Relaxed structures: In(101) on HfO2(101) (tetragonal zirconia structure)

The metal film is strained to fit the substrate, and the learned potential PET-MAD placed it. DFT then relaxed the substrate's upper half and the film's two nearest planes, with the rest of the film rigid.

The strained film alone (48 In atoms), relaxed in r2SCAN+rVV10:
48
Lattice="-6.2853 0 0 0 -17.843 0 0 0 29.6532" pbc="T T F"
In -1.042 -15.714 15.68
In -5.731 -12.806 15.686
In -2.584 -12.831 15.744
In -1.06 -9.886 15.732
In -5.766 -0.722 15.749
In -2.624 -0.702 15.664
In -4.192 -15.706 15.832
In -4.202 -9.901 15.823
In -2.66 -6.946 15.796
In -5.627 -3.802 15.804
In -2.484 -3.769 15.755
In -5.799 -6.959 15.851
In -1.192 -14.149 18.411
In -5.876 -11.169 18.427
In -2.711 -11.154 18.435
In -1.103 -8.199 18.448
In -4.233 -2.248 18.377
In -1.105 -2.23 18.37
In -5.952 -17.057 18.455
In -2.799 -17.096 18.455
In -4.338 -14.078 18.474
In -4.235 -8.172 18.463
In -5.87 -5.236 18.519
In -2.722 -5.234 18.5
In -5.882 -15.017 21.085
In -2.739 -15.017 21.085
In -4.311 -12.044 21.085
In -1.168 -12.044 21.085
In -5.882 -9.07 21.085
In -2.739 -9.07 21.085
In -4.311 -6.096 21.085
In -1.168 -6.096 21.085
In -5.882 -3.122 21.085
In -2.739 -3.122 21.085
In -4.311 -0.148 21.085
In -1.168 -0.148 21.085
In -4.311 -16.201 23.784
In -1.168 -16.201 23.784
In -5.882 -13.227 23.784
In -2.739 -13.227 23.784
In -4.311 -10.254 23.784
In -1.168 -10.254 23.784
In -5.882 -7.28 23.784
In -2.739 -7.28 23.784
In -4.311 -4.306 23.784
In -1.168 -4.306 23.784
In -5.882 -1.332 23.784
In -2.739 -1.332 23.784

The substrate's slab alone (30 Hf and 60 O atoms), relaxed in r2SCAN+rVV10:
90
Lattice="-6.2853 0 0 0 -17.843 0 0 0 29.6532" pbc="T T F"
O -1.037 -16.245 5.5
O -1.037 -12.677 5.5
O -1.037 -9.108 5.5
O -1.037 -5.54 5.5
O -1.037 -1.971 5.5
O -4.501 -14.319 5.749
O -4.501 -10.75 5.749
O -4.501 -7.182 5.749
O -4.501 -3.613 5.749
O -4.501 -0.045 5.749
Hf -2.248 -17.78 6.448
Hf -5.469 -16.124 6.359
Hf -2.248 -14.212 6.448
Hf -5.469 -12.555 6.359
Hf -2.248 -10.643 6.448
Hf -5.469 -8.986 6.359
Hf -2.248 -7.074 6.448
Hf -5.469 -5.418 6.359
Hf -2.248 -3.506 6.448
Hf -5.469 -1.849 6.359
O -3.081 -16.053 7.045
O -3.081 -12.484 7.045
O -3.081 -8.916 7.045
O -3.081 -5.347 7.045
O -3.081 -1.778 7.045
O -0.379 -14.399 7.266
O -0.379 -10.83 7.266
O -0.379 -7.262 7.266
O -0.379 -3.693 7.266
O -0.379 -0.125 7.266
O -5.237 -16.176 8.417
O -5.237 -12.607 8.417
O -5.237 -9.038 8.417
O -5.237 -5.47 8.417
O -5.237 -1.901 8.417
O -2.503 -14.274 8.719
O -2.503 -10.706 8.719
O -2.503 -7.137 8.719
O -2.503 -3.569 8.719
O -2.503 0 8.719
Hf -3.349 -16.059 9.303
Hf -0.207 -14.274 9.303
Hf -3.349 -12.49 9.303
Hf -0.207 -10.706 9.303
Hf -3.349 -8.921 9.303
Hf -0.207 -7.137 9.303
Hf -3.349 -5.353 9.303
Hf -0.207 -3.569 9.303
Hf -3.349 -1.784 9.303
Hf -0.207 0 9.303
O -1.091 -16.063 9.901
O -1.091 -12.494 9.901
O -1.091 -8.926 9.901
O -1.091 -5.357 9.901
O -1.091 -1.789 9.901
O -4.611 -14.391 10.186
O -4.611 -10.822 10.186
O -4.611 -7.254 10.186
O -4.611 -3.685 10.186
O -4.611 -0.117 10.186
O -3.196 -16.181 11.343
O -3.196 -12.612 11.343
O -3.196 -9.043 11.343
O -3.196 -5.475 11.343
O -3.196 -1.906 11.343
O -0.474 -14.275 11.559
O -0.474 -10.707 11.559
O -0.474 -7.138 11.559
O -0.474 -3.57 11.559
O -0.474 -0.001 11.559
Hf -1.322 -16.009 12.152
Hf -4.387 -14.337 12.246
Hf -1.322 -12.44 12.152
Hf -4.387 -10.768 12.246
Hf -1.322 -8.871 12.152
Hf -4.387 -7.2 12.246
Hf -1.322 -5.303 12.152
Hf -4.387 -3.631 12.246
Hf -1.322 -1.734 12.152
Hf -4.387 -0.062 12.246
O -5.352 -16.104 12.861
O -5.352 -12.535 12.861
O -5.352 -8.967 12.861
O -5.352 -5.398 12.861
O -5.352 -1.83 12.861
O -2.524 -14.448 13.096
O -2.524 -10.879 13.096
O -2.524 -7.31 13.096
O -2.524 -3.742 13.096
O -2.524 -0.173 13.096

The strained film alone (48 In atoms), relaxed in r2SCAN+rVV10:
48
Lattice="-6.2853 0 0 0 -17.843 0 0 0 29.6532" pbc="T T F"
In -4.216 -15.655 15.421
In -1.074 -15.655 15.421
In -5.788 -12.681 15.421
In -2.645 -12.681 15.421
In -4.216 -9.707 15.421
In -1.074 -9.707 15.421
In -5.788 -6.734 15.421
In -2.645 -6.734 15.421
In -4.216 -3.76 15.421
In -1.074 -3.76 15.421
In -5.788 -0.786 15.421
In -2.645 -0.786 15.421
In -5.786 -17.016 18.113
In -2.644 -17.016 18.113
In -4.215 -14.042 18.113
In -1.073 -14.042 18.113
In -5.786 -11.068 18.113
In -2.644 -11.068 18.113
In -4.215 -8.094 18.113
In -1.073 -8.094 18.113
In -5.786 -5.12 18.113
In -2.644 -5.12 18.113
In -4.215 -2.146 18.113
In -1.073 -2.146 18.113
In -5.786 -15.1 20.737
In -2.644 -15.1 20.737
In -4.215 -12.126 20.737
In -1.072 -12.126 20.737
In -5.786 -9.152 20.737
In -2.644 -9.152 20.737
In -4.215 -6.178 20.737
In -1.072 -6.178 20.737
In -5.786 -3.204 20.737
In -2.644 -3.204 20.737
In -4.215 -0.23 20.737
In -1.072 -0.23 20.737
In -4.215 -16.283 23.436
In -1.072 -16.283 23.436
In -5.786 -13.31 23.436
In -2.644 -13.31 23.436
In -4.215 -10.336 23.436
In -1.072 -10.336 23.436
In -5.786 -7.362 23.436
In -2.644 -7.362 23.436
In -4.215 -4.388 23.436
In -1.072 -4.388 23.436
In -5.786 -1.414 23.436
In -2.644 -1.414 23.436
